Relaxed structures from a DFT study of a Si vacancy near the interface of SiO2 on Si(001) (model 3)

They can include metastable forms and reference structures, such as a clean host or a free molecule. Learned potentials proposed many of the starting structures, and made any amorphous part.

A periodic cell (H6O69Si132, charge +2), relaxed in r2SCAN:
207
Lattice="10.8886 0 0 0 10.8886 0 0.5359 0.1607 30.0152" pbc="T T T"
O 8.364 2.657 0.261
Si 8.683 9.234 0.494
Si 1.236 1.232 0.64
Si 4.246 4.21 0.642
Si 7.18 1.634 0.704
Si 7.391 7.252 0.679
Si 9.469 3.717 0.835
Si 4.348 9.686 0.841
Si 0.755 6.911 1.46
O 1.195 8.478 1.756
Si 8.328 5.434 1.937
Si 2.853 0.123 1.969
Si 5.615 2.829 2.018
Si 2.65 5.418 1.968
Si 5.608 8.091 1.975
Si 8.226 10.867 2.063
Si 0.1 2.577 2.17
Si 1.646 9.37 3.129
Si 9.885 6.612 3.188
Si 4.324 1.366 3.345
Si 4.206 6.662 3.291
Si 1.546 3.938 3.423
Si 7.01 4.092 3.376
Si 6.93 9.459 3.412
Si 9.686 1.19 3.466
Si 8.45 8.041 4.577
Si 2.904 8.077 4.649
Si 0.199 10.629 4.623
Si 8.332 2.646 4.726
Si 0.179 5.304 4.743
Si 5.603 5.383 4.712
Si 5.594 10.833 4.746
Si 2.922 2.612 4.753
Si 1.526 1.187 6.011
Si 1.54 6.721 6.046
Si 7.029 6.741 6.007
Si 6.964 1.309 6.093
Si 4.263 4.016 6.092
Si 9.702 3.97 6.102
Si 4.225 9.447 6.059
Si 9.701 9.395 6.05
Si 0.183 2.578 7.408
Si 2.894 5.377 7.436
Si 8.334 5.354 7.416
Si 0.173 8.059 7.422
Si 5.64 8.101 7.386
Si 2.871 10.787 7.433
Si 8.347 10.803 7.407
Si 5.611 2.662 7.454
Si 4.227 1.294 8.769
Si 9.696 1.265 8.806
Si 1.537 3.973 8.766
Si 6.982 4.018 8.808
Si 4.277 6.744 8.786
Si 9.701 6.703 8.778
Si 1.51 9.434 8.796
Si 6.961 9.47 8.777
Si 11.063 5.332 10.128
Si 8.325 8.077 10.105
Si 5.586 10.852 10.129
Si 2.905 2.653 10.158
Si 8.336 2.651 10.172
Si 5.63 5.382 10.163
Si 2.89 8.1 10.154
Si 11.055 10.795 10.17
Si 1.546 1.287 11.511
Si 6.908 1.329 11.524
Si 4.272 4.024 11.525
Si 9.708 4.017 11.535
Si 1.537 6.692 11.493
Si 6.99 6.75 11.524
Si 9.654 9.424 11.483
Si 4.226 9.518 11.508
Si 10.995 8.018 12.813
Si 5.608 8.159 12.813
Si 8.242 10.777 12.796
Si 11.09 2.647 12.858
Si 2.939 5.389 12.885
Si 8.353 5.391 12.911
Si 2.885 10.86 12.937
Si 5.599 2.716 12.97
Si 9.611 1.26 14.058
Si 1.456 9.375 14.119
Si 1.587 4.009 14.225
Si 4.299 6.839 14.209
Si 6.991 4.112 14.342
Si 9.689 6.739 14.325
Si 6.91 9.474 14.254
Si 4.235 1.361 14.368
Si 10.905 10.703 15.374
Si 8.402 2.63 15.527
Si 2.836 8.127 15.53
Si 11.129 5.349 15.592
Si 8.281 8.141 15.64
Si 3.078 2.93 15.746
Si 5.792 5.722 15.659
Si 5.609 10.862 15.675
O 1.079 0.847 16.076
Si 10.131 3.608 16.778
Si 7.288 1.12 16.94
Si 4.24 4.59 16.879
Si 1.804 6.524 16.918
Si 4.017 9.606 16.884
Si 9.423 9.716 16.905
Si 0.848 1.97 17.227
O 2.368 2.558 17.23
Si 6.924 7.109 17.278
O 3.031 5.564 17.431
O 8.369 10.868 17.429
H 3.096 10.551 17.575
O 5.038 3.966 18.148
H 9.711 3.993 18.138
O 6.784 1.971 18.238
O 1.084 7.161 18.233
O 10.014 8.957 18.228
Si 5.388 8.541 18.402
O 0.336 1.187 18.542
Si 6.333 3.377 18.908
O 7.571 4.435 18.933
O 9.564 6.415 18.99
Si 10.628 7.65 18.981
Si 7.989 6.002 19.166
O 5.992 9.831 19.247
O 4.771 7.524 19.544
Si 10.926 1.233 20.128
O 5.857 3.109 20.412
O 9.329 1.179 20.462
O 11.023 8.13 20.475
O 0.67 2.602 20.675
Si 5.652 10.42 20.73
O 4.652 0.798 20.767
O 7.698 6.315 20.751
O 0.7 10.775 20.755
O 3.252 2.981 21.022
Si 4.548 7.69 21.148
Si 4.707 2.345 21.249
O 1.576 4.979 21.393
Si 10.92 9.452 21.408
O 7.034 10.922 21.381
O 3.018 7.289 21.489
O 4.919 9.22 21.548
Si 8.594 0.297 21.618
Si 1.774 3.36 21.567
O 9.347 9.752 21.684
O 5.493 6.709 22.009
Si 6.981 6.124 22.198
Si 2.302 6.095 22.31
O 6.921 4.575 22.676
O 5.177 2.524 22.795
O 0.769 9.187 22.815
O 8.76 1.084 23.021
O 1.509 2.859 23.084
O 3.434 5.271 23.132
O 1.31 6.705 23.427
O 7.687 6.958 23.404
Si 6.137 3.524 23.633
H 1.921 3.32 23.819
Si 0.636 8.067 23.96
O 9.994 7.751 24.288
Si 8.117 1.31 24.474
O 7.172 2.62 24.488
O 5.249 4.364 24.709
Si 3.888 5.227 24.667
Si 8.554 7.244 24.733
O 7.251 10.864 24.862
O 4.102 6.713 25.264
O 1.319 8.603 25.314
O 2.661 4.498 25.447
O 9.338 1.578 25.519
O 8.696 5.881 25.624
O 7.921 8.414 25.681
O 5.417 8.964 25.718
H 2.702 10.681 25.815
Si 6.887 9.644 25.856
O 0.62 3.079 26.307
Si 4.523 7.784 26.392
Si 2.086 9.492 26.41
Si 10.081 2.394 26.69
Si 1.928 3.914 26.75
O 9.156 3.658 27.126
Si 8.853 5.253 27.101
O 3.234 8.518 27.06
O 6.917 10.332 27.346
O 2.947 2.846 27.425
O 5.178 4.248 27.462
O 5.319 6.952 27.553
O 1.047 9.989 27.57
O 5.187 1.522 27.735
O 1.622 5.165 27.775
O 10.36 1.282 27.866
O 7.468 5.448 27.904
O 10.022 6.074 27.915
Si 4.43 2.929 28.034
Si 5.888 5.552 28.126
Si 6.15 0.392 28.38
Si 10.961 10.826 28.53
Si 11.326 5.649 28.78
O 9.763 9.791 29.042
O 7.224 1.132 29.322
H 7.621 7.214 29.269
O 5.281 10.29 29.367
H 2.311 2.206 29.573
O 4.316 3.169 29.642
O 10.947 4.309 29.601
O 5.591 5.475 29.739
O 0.791 0.28 29.945
O 0.836 6.815 29.885

A periodic cell (H6O69Si132, charge +3, net moment 1 μB), relaxed in r2SCAN:
207
Lattice="10.8886 0 0 0 10.8886 0 0.5359 0.1607 30.0152" pbc="T T T"
O 2.827 8.173 0.134
O 8.314 2.749 0.256
Si 1.908 6.912 0.48
Si 4.426 4.088 0.606
Si 8.757 9.211 0.579
Si 3.955 9.322 0.64
Si 1.258 1.162 0.699
Si 7.242 1.596 0.73
Si 7.386 7.281 0.705
Si 9.473 3.782 0.816
Si 5.587 8.192 1.939
Si 2.89 5.351 1.952
Si 8.465 5.587 1.979
Si 2.732 10.783 2.014
Si 0.09 2.599 2.133
Si 5.676 2.752 2.07
Si 8.305 10.889 2.119
Si 4.192 1.328 3.311
Si 1.476 4.058 3.347
Si 4.274 6.753 3.301
Si 9.871 6.974 3.348
Si 7.051 4.168 3.372
Si 1.368 9.319 3.368
Si 6.865 9.548 3.404
Si 9.7 1.268 3.517
Si 5.537 0.027 4.747
Si 2.875 2.708 4.692
Si 8.324 2.723 4.747
Si 5.616 5.431 4.724
Si 0.184 5.482 4.715
Si 2.867 8.083 4.68
Si 8.33 8.187 4.687
Si 0.15 10.746 4.789
Si 1.52 1.325 6.059
Si 6.931 1.376 6.093
Si 4.24 4.066 6.072
Si 9.697 4.089 6.073
Si 1.55 6.769 6.116
Si 6.976 6.805 6.067
Si 4.188 9.51 6.058
Si 9.634 9.486 6.152
Si 0.155 2.696 7.422
Si 8.324 5.43 7.43
Si 5.586 8.168 7.417
Si 2.852 10.863 7.439
Si 5.587 2.724 7.454
Si 2.897 5.413 7.467
Si 0.151 8.124 7.454
Si 8.29 10.896 7.464
Si 4.213 1.356 8.783
Si 9.666 1.364 8.816
Si 1.524 4.039 8.799
Si 6.963 4.081 8.807
Si 4.249 6.805 8.814
Si 9.684 6.766 8.804
Si 1.487 9.512 8.805
Si 6.915 9.536 8.805
Si 8.297 8.138 10.116
Si 2.886 2.704 10.172
Si 8.309 2.721 10.19
Si 5.617 5.442 10.169
Si 11.045 5.393 10.151
Si 2.861 8.169 10.165
Si 5.555 10.911 10.156
Si 11.029 10.874 10.169
Si 1.525 1.342 11.521
Si 6.886 1.391 11.536
Si 4.257 4.081 11.527
Si 1.515 6.757 11.5
Si 6.973 6.803 11.531
Si 9.628 9.494 11.48
Si 4.197 9.572 11.524
Si 9.685 4.076 11.551
Si 10.966 8.077 12.807
Si 5.591 8.209 12.812
Si 8.221 10.834 12.802
Si 11.075 2.696 12.87
Si 2.921 5.447 12.878
Si 8.334 5.444 12.918
Si 2.859 10.913 12.946
Si 5.575 2.769 12.973
Si 9.578 1.324 14.066
Si 1.432 9.421 14.115
Si 1.568 4.077 14.223
Si 4.276 6.892 14.206
Si 6.975 4.152 14.343
Si 9.674 6.785 14.322
Si 6.882 9.525 14.255
Si 4.221 1.407 14.37
Si 10.875 10.743 15.358
Si 8.382 2.682 15.546
Si 2.819 8.179 15.524
Si 11.104 5.392 15.596
Si 5.788 5.773 15.631
Si 8.237 8.158 15.617
Si 3.047 2.965 15.738
Si 5.58 10.897 15.68
O 1.044 0.865 16.09
Si 10.122 3.647 16.793
Si 7.255 1.157 16.937
Si 4.221 4.642 16.894
Si 1.785 6.574 16.902
Si 3.992 9.644 16.896
Si 9.377 9.74 16.924
Si 0.827 1.996 17.242
O 2.352 2.59 17.223
Si 6.906 7.133 17.295
O 3.014 5.613 17.419
O 8.339 10.903 17.422
H 3.074 10.586 17.593
O 5.031 4.015 18.14
O 6.749 1.999 18.232
H 9.718 4.033 18.155
O 1.075 7.218 18.209
O 9.99 8.989 18.229
Si 5.361 8.562 18.409
O 11.188 1.203 18.542
Si 6.319 3.407 18.909
O 7.563 4.456 18.904
O 9.561 6.442 18.951
Si 10.622 7.679 18.976
Si 7.995 6.014 19.159
O 5.976 9.847 19.238
O 4.764 7.525 19.533
Si 10.915 1.243 20.14
O 5.841 3.137 20.404
O 9.325 1.183 20.501
O 11.041 8.137 20.461
O 0.665 2.621 20.647
O 7.716 6.322 20.734
Si 5.646 10.421 20.734
O 0.702 10.783 20.747
O 4.659 0.807 20.763
O 3.25 2.984 21.009
Si 4.553 7.679 21.148
Si 4.704 2.354 21.248
O 1.575 4.982 21.397
Si 10.938 9.453 21.406
O 7.037 10.902 21.371
O 3.025 7.28 21.484
O 4.918 9.213 21.538
Si 8.595 0.262 21.633
Si 1.77 3.362 21.557
O 9.357 9.722 21.657
O 5.511 6.691 21.983
Si 7.002 6.113 22.185
Si 2.316 6.088 22.316
O 6.976 4.556 22.645
O 5.194 2.531 22.784
O 0.797 9.183 22.803
O 8.741 0.978 23.068
O 1.501 2.831 23.057
O 3.467 5.261 23.105
O 1.338 6.705 23.442
O 7.711 6.965 23.368
Si 6.192 3.507 23.61
H 1.974 3.227 23.795
Si 0.663 8.073 23.962
O 10.014 7.772 24.274
Si 8.076 1.221 24.508
O 7.192 2.574 24.471
Si 3.913 5.138 24.638
O 5.331 4.38 24.676
Si 8.581 7.229 24.701
O 7.176 10.811 24.934
O 2.739 4.228 25.31
O 4.023 6.588 25.336
O 1.347 8.619 25.31
O 8.743 5.828 25.527
O 9.295 1.447 25.557
O 7.93 8.356 25.683
O 5.411 8.844 25.738
Si 6.867 9.556 25.913
H 2.789 10.628 25.908
O 0.724 2.75 26.188
Si 4.513 7.675 26.423
Si 2.123 9.442 26.452
Si 2.016 3.616 26.604
Si 10.13 2.263 26.654
O 9.332 3.629 27.038
Si 8.946 5.206 26.997
O 3.227 8.411 27.092
O 3.07 2.648 27.358
O 5.264 4.153 27.431
O 6.909 10.173 27.432
O 1.649 4.868 27.58
O 5.349 6.845 27.562
O 1.072 9.937 27.605
O 5.334 1.449 27.75
O 7.572 5.387 27.825
O 10.141 6.05 27.76
O 10.348 1.215 27.899
Si 4.53 2.824 28.006
Si 5.992 5.455 28.081
Si 6.14 0.243 28.471
Si 0.556 5.526 28.551
Si 10.976 10.769 28.56
O 9.805 9.722 29.103
H 7.666 7.217 29.285
O 5.107 10.222 29.344
O 1.326 6.735 29.39
O 7.228 0.943 29.451
O 4.372 3.113 29.608
O 10.968 4.403 29.601
H 2.4 2.123 29.651
O 5.756 5.359 29.707
O 0.792 0.249 29.973

A periodic cell (H6O69Si132, charge +4), relaxed in r2SCAN:
207
Lattice="10.8886 0 0 0 10.8886 0 0.5359 0.1607 30.0152" pbc="T T T"
O 2.856 8.151 0.113
O 8.324 2.756 0.261
Si 1.977 6.856 0.406
Si 8.729 9.224 0.533
Si 4.438 4.072 0.592
Si 3.969 9.308 0.637
Si 1.26 1.125 0.691
Si 7.252 1.597 0.716
Si 7.402 7.266 0.694
Si 9.495 3.779 0.808
Si 2.908 5.335 1.942
Si 5.606 8.178 1.934
Si 8.511 5.597 1.983
Si 2.713 10.733 2.021
Si 0.11 2.585 2.122
Si 5.685 2.741 2.06
Si 8.315 10.883 2.104
Si 4.192 1.301 3.297
Si 1.489 4.045 3.337
Si 4.285 6.744 3.294
Si 7.071 4.166 3.36
Si 9.928 6.998 3.367
Si 1.327 9.259 3.38
Si 6.883 9.538 3.397
Si 9.714 1.256 3.504
Si 2.889 2.692 4.684
Si 8.336 2.711 4.737
Si 5.631 5.42 4.717
Si 0.207 5.465 4.722
Si 2.876 8.066 4.683
Si 8.351 8.182 4.693
Si 5.548 10.901 4.74
Si 0.155 10.734 4.794
Si 1.531 1.31 6.05
Si 6.945 1.361 6.084
Si 4.258 4.05 6.061
Si 9.71 4.074 6.065
Si 1.572 6.747 6.121
Si 6.99 6.797 6.058
Si 4.2 9.496 6.052
Si 9.645 9.48 6.163
Si 0.168 2.681 7.423
Si 8.339 5.416 7.429
Si 5.601 8.157 7.417
Si 2.868 10.851 7.439
Si 5.606 2.707 7.454
Si 2.923 5.391 7.472
Si 0.173 8.106 7.458
Si 8.301 10.885 7.472
Si 4.223 1.349 8.78
Si 9.673 1.359 8.816
Si 1.533 4.029 8.793
Si 6.971 4.076 8.803
Si 4.262 6.797 8.81
Si 9.69 6.758 8.801
Si 1.499 9.507 8.803
Si 6.921 9.529 8.807
Si 8.309 8.129 10.123
Si 2.901 2.694 10.18
Si 8.322 2.712 10.203
Si 5.631 5.432 10.18
Si 11.06 5.38 10.158
Si 2.876 8.157 10.172
Si 5.569 10.901 10.169
Si 11.039 10.862 10.175
Si 1.52 1.348 11.516
Si 6.882 1.404 11.543
Si 4.254 4.087 11.529
Si 1.512 6.761 11.5
Si 6.974 6.806 11.535
Si 9.627 9.499 11.482
Si 4.194 9.574 11.527
Si 9.681 4.085 11.555
Si 10.965 8.076 12.816
Si 5.597 8.207 12.831
Si 8.224 10.835 12.817
Si 11.086 2.692 12.891
Si 2.92 5.449 12.89
Si 8.338 5.444 12.942
Si 5.573 2.773 12.992
Si 2.861 10.912 12.954
Si 9.554 1.358 14.07
Si 1.409 9.447 14.113
Si 1.553 4.098 14.234
Si 4.258 6.906 14.213
Si 9.664 6.803 14.335
Si 6.875 9.539 14.267
Si 4.195 1.425 14.377
Si 6.957 4.173 14.356
Si 10.86 10.762 15.376
Si 2.803 8.199 15.534
Si 8.371 2.699 15.57
Si 11.092 5.404 15.618
Si 8.239 8.182 15.642
Si 5.768 5.788 15.655
Si 5.566 10.913 15.689
Si 3.038 2.981 15.764
O 1.033 0.903 16.071
Si 10.11 3.663 16.819
Si 4.205 4.659 16.914
Si 1.77 6.595 16.921
Si 3.979 9.659 16.899
Si 9.37 9.766 16.949
Si 7.236 1.172 16.954
O 2.336 2.602 17.239
Si 0.813 2.002 17.257
Si 6.898 7.148 17.296
O 2.999 5.636 17.43
O 8.315 10.917 17.434
H 3.061 10.598 17.602
O 6.727 2.019 18.238
O 5.012 4.033 18.159
H 9.712 4.047 18.183
O 1.061 7.247 18.218
O 9.984 9.017 18.25
Si 5.352 8.573 18.419
O 11.167 1.18 18.531
Si 6.304 3.426 18.925
O 7.549 4.476 18.898
O 9.548 6.465 18.946
Si 10.609 7.701 18.995
Si 7.987 6.029 19.171
O 5.955 9.867 19.233
O 4.753 7.533 19.531
Si 10.911 1.242 20.139
O 5.839 3.151 20.419
O 9.324 1.188 20.504
O 11.031 8.146 20.479
O 0.673 2.629 20.606
O 7.71 6.335 20.739
Si 5.639 10.431 20.741
O 0.706 10.79 20.749
O 4.658 0.82 20.774
O 3.249 2.996 21.011
Si 4.542 7.684 21.151
Si 4.699 2.366 21.262
O 1.566 4.99 21.382
Si 10.943 9.465 21.425
O 7.04 10.895 21.362
Si 1.761 3.37 21.541
O 3.014 7.287 21.478
O 4.912 9.217 21.536
Si 8.592 0.271 21.641
O 9.364 9.738 21.681
O 5.501 6.691 21.977
Si 6.993 6.119 22.192
Si 2.305 6.091 22.309
O 6.977 4.561 22.646
O 5.19 2.541 22.796
O 0.815 9.193 22.813
O 1.47 2.832 23.033
O 8.72 1.002 23.069
O 3.459 5.264 23.094
O 1.33 6.704 23.438
O 7.693 6.976 23.373
Si 6.191 3.519 23.618
H 1.948 3.213 23.777
Si 0.66 8.074 23.963
O 10.005 7.786 24.25
Si 8.06 1.227 24.514
O 7.182 2.584 24.489
Si 3.904 5.141 24.627
O 5.333 4.405 24.674
Si 8.579 7.238 24.695
O 7.162 10.813 24.933
O 2.743 4.208 25.289
O 3.998 6.588 25.336
O 1.332 8.601 25.324
O 8.755 5.835 25.518
O 9.281 1.44 25.563
O 7.934 8.361 25.686
O 5.411 8.833 25.731
Si 6.863 9.553 25.907
H 2.781 10.622 25.881
O 0.722 2.734 26.161
Si 4.506 7.672 26.417
Si 2.121 9.441 26.444
Si 10.129 2.263 26.642
Si 2.013 3.599 26.579
O 9.342 3.634 27.029
Si 8.946 5.208 26.984
O 3.229 8.419 27.093
O 3.061 2.638 27.352
O 5.257 4.145 27.424
O 6.904 10.164 27.431
O 1.64 4.855 27.548
O 5.334 6.837 27.561
O 1.081 9.947 27.605
O 5.331 1.443 27.745
O 7.566 5.384 27.805
O 10.133 6.049 27.766
O 10.354 1.229 27.899
Si 4.522 2.816 27.995
Si 5.987 5.447 28.065
Si 6.144 0.244 28.463
Si 0.558 5.512 28.527
Si 10.973 10.774 28.545
O 9.787 9.726 29.066
H 7.683 7.176 29.28
O 7.243 0.948 29.435
O 1.352 6.717 29.36
O 5.121 10.234 29.362
H 2.427 2.058 29.639
O 4.366 3.103 29.601
O 10.99 4.397 29.595
O 5.761 5.347 29.697
O 0.763 0.233 29.98

A periodic cell (H6O69Si132, charge -1, net moment 1 μB), relaxed in r2SCAN:
207
Lattice="10.8886 0 0 0 10.8886 0 0.5359 0.1607 30.0152" pbc="T T T"
O 2.6 8.343 0.155
O 8.344 2.712 0.273
Si 1.248 7.466 0.602
Si 9.513 8.864 0.65
Si 3.851 9.331 0.649
Si 4.322 4.216 0.673
Si 1.319 1.203 0.782
Si 7.317 1.514 0.773
Si 7.583 7.333 0.767
Si 9.472 3.783 0.853
Si 2.672 5.582 1.869
Si 5.615 8.188 1.865
Si 8.447 5.546 2.049
Si 8.499 10.723 2.019
Si 5.67 2.766 2.051
Si 2.742 10.787 2.116
Si 0.094 2.617 2.178
Si 4.208 1.356 3.32
Si 1.502 4.115 3.342
Si 4.236 6.786 3.251
Si 1.312 9.262 3.334
Si 6.911 9.552 3.332
Si 7.027 4.149 3.388
Si 9.865 6.943 3.394
Si 9.684 1.229 3.503
Si 5.582 0.027 4.712
Si 2.871 2.732 4.693
Si 8.33 2.707 4.745
Si 5.579 5.454 4.695
Si 2.885 8.149 4.671
Si 8.304 8.162 4.686
Si 0.178 5.465 4.752
Si 0.191 10.761 4.779
Si 1.515 1.336 6.065
Si 6.944 1.371 6.093
Si 4.235 4.084 6.068
Si 9.705 4.07 6.087
Si 1.573 6.789 6.095
Si 6.946 6.812 6.068
Si 4.226 9.515 6.052
Si 9.64 9.495 6.115
Si 0.162 2.693 7.445
Si 5.59 2.732 7.44
Si 8.315 5.429 7.417
Si 0.154 8.134 7.429
Si 5.586 8.174 7.436
Si 2.874 10.877 7.425
Si 2.895 5.43 7.469
Si 8.303 10.888 7.46
Si 4.223 1.364 8.779
Si 9.672 1.355 8.827
Si 1.525 4.051 8.806
Si 6.964 4.083 8.805
Si 4.246 6.811 8.827
Si 9.689 6.772 8.786
Si 1.498 9.516 8.789
Si 6.932 9.533 8.814
Si 8.31 8.137 10.12
Si 2.892 2.709 10.172
Si 8.308 2.724 10.191
Si 5.618 5.444 10.175
Si 11.043 5.407 10.15
Si 2.856 8.175 10.173
Si 5.562 10.918 10.154
Si 11.039 10.866 10.171
Si 1.533 1.34 11.521
Si 6.893 1.387 11.544
Si 4.261 4.078 11.537
Si 9.692 4.079 11.548
Si 1.514 6.76 11.514
Si 6.982 6.803 11.536
Si 9.643 9.484 11.489
Si 4.203 9.578 11.524
Si 10.973 8.075 12.831
Si 5.593 8.211 12.817
Si 8.232 10.832 12.807
Si 11.074 2.697 12.865
Si 2.921 5.44 12.891
Si 8.338 5.444 12.927
Si 5.578 2.765 12.987
Si 2.863 10.912 12.955
Si 9.611 1.302 14.073
Si 1.438 9.424 14.132
Si 1.575 4.047 14.234
Si 4.29 6.883 14.207
Si 6.981 4.15 14.349
Si 9.675 6.784 14.339
Si 6.9 9.517 14.256
Si 4.214 1.405 14.385
Si 10.892 10.739 15.392
Si 8.39 2.666 15.538
Si 2.82 8.164 15.526
Si 11.113 5.382 15.6
Si 5.772 5.751 15.658
Si 8.27 8.185 15.652
Si 5.596 10.898 15.679
Si 3.058 2.966 15.765
O 1.074 0.867 16.114
Si 10.121 3.636 16.793
Si 7.277 1.144 16.935
Si 4.225 4.623 16.874
Si 1.798 6.555 16.904
Si 4.007 9.629 16.884
Si 9.41 9.749 16.914
Si 0.832 1.997 17.249
O 2.348 2.595 17.26
Si 6.911 7.129 17.265
O 3.022 5.601 17.443
O 8.356 10.901 17.454
H 3.102 10.561 17.614
O 6.761 1.99 18.238
O 5.018 4.002 18.157
H 9.717 4.013 18.161
O 1.078 7.197 18.22
O 9.998 8.99 18.25
Si 5.369 8.534 18.384
O 11.208 1.205 18.567
Si 6.315 3.399 18.896
O 7.557 4.452 18.928
O 9.557 6.43 18.965
Si 10.618 7.667 18.965
Si 7.977 6.022 19.142
O 5.978 9.813 19.247
O 4.739 7.519 19.526
Si 10.913 1.217 20.151
O 5.846 3.114 20.401
O 9.319 1.155 20.5
O 11.036 8.105 20.467
O 0.658 2.579 20.712
O 7.707 6.329 20.732
Si 5.637 10.393 20.727
O 4.655 0.785 20.767
O 0.688 10.752 20.765
O 3.251 2.956 21.019
Si 4.534 7.662 21.132
Si 4.713 2.335 21.243
O 1.574 4.947 21.426
Si 10.918 9.414 21.41
O 7.023 10.877 21.377
O 3.011 7.253 21.489
O 4.895 9.195 21.54
Si 8.583 0.235 21.628
Si 1.78 3.329 21.592
O 9.335 9.69 21.648
O 5.49 6.67 21.967
Si 6.989 6.118 22.178
Si 2.315 6.062 22.338
O 6.967 4.559 22.642
O 5.204 2.515 22.778
O 0.759 9.148 22.816
O 8.738 0.956 23.055
O 1.541 2.804 23.097
O 3.465 5.242 23.129
O 1.329 6.681 23.449
O 7.668 6.985 23.368
Si 6.194 3.5 23.609
H 1.977 3.227 23.846
Si 0.633 8.038 23.983
O 9.988 7.701 24.263
O 7.212 2.57 24.445
Si 8.087 1.208 24.507
O 5.324 4.352 24.675
Si 3.904 5.112 24.672
Si 8.536 7.218 24.719
O 7.17 10.813 24.923
O 2.726 4.202 25.324
O 4.024 6.57 25.339
O 1.307 8.589 25.323
O 9.321 1.431 25.52
O 8.635 5.806 25.519
O 7.939 8.387 25.68
O 5.423 8.824 25.671
H 2.838 10.564 25.711
Si 6.85 9.57 25.927
O 0.719 2.728 26.189
Si 4.53 7.677 26.413
Si 2.149 9.465 26.396
Si 1.997 3.607 26.645
Si 10.123 2.243 26.661
O 9.286 3.599 26.978
Si 8.904 5.179 26.995
O 3.248 8.439 27.039
O 3.067 2.652 27.384
O 5.215 4.207 27.436
O 6.831 10.199 27.423
O 5.396 6.879 27.53
O 1.16 10.088 27.506
O 1.599 4.858 27.574
O 10.121 6.025 27.666
O 5.342 1.506 27.798
O 7.547 5.344 27.842
O 10.307 1.196 27.885
Si 4.518 2.871 28.063
Si 5.972 5.481 28.127
Si 6.101 0.258 28.526
Si 0.525 5.58 28.551
Si 11.033 10.786 28.558
O 9.989 9.665 29.101
O 1.266 6.831 29.243
O 5.023 10.252 29.339
H 7.837 7.2 29.356
O 7.226 0.916 29.476
O 4.361 3.206 29.635
O 10.9 4.47 29.597
O 5.709 5.428 29.727
H 2.502 2.236 29.823
O 0.919 0.364 29.887
